Relaxed structures: Cu6Sn5 with Ag on 2 of 12 Cu sites and Ga on 1 of 10 Sn sites

The cell and atoms relaxed within their starting symmetry. The learned potential PET-MAD chose the sites of any additives.

The crystal (Ag2Cu10GaSn9), relaxed in r2SCAN:
22
Lattice="6.6309 0.0199 0.061 2.6221 6.1503 0.0233 1.3548 0.8417 9.7627" pbc="T T T"
Ag 6.466 0.149 0.126
Sn 5.12 4.876 0.338
Cu 1.971 1.289 1.038
Sn 8.055 3.979 1.475
Ag 4.016 2.697 1.789
Cu 3.625 5.339 2.485
Sn 6.334 1.479 2.695
Cu 5.898 4.139 3.029
Sn 3.107 0.614 3.515
Cu 8.019 5.301 3.929
Sn 3.635 3.841 4.661
Cu 3.313 6.57 4.959
Sn 7.032 3.207 5.283
Cu 2.641 1.693 5.944
Sn 7.508 6.357 6.362
Cu 4.738 2.889 6.896
Sn 4.411 5.557 7.293
Cu 6.953 1.668 7.415
Cu 6.663 4.217 7.892
Sn 2.503 3.048 8.347
Cu 8.659 5.665 8.699
Ga 5.343 2.136 9.266
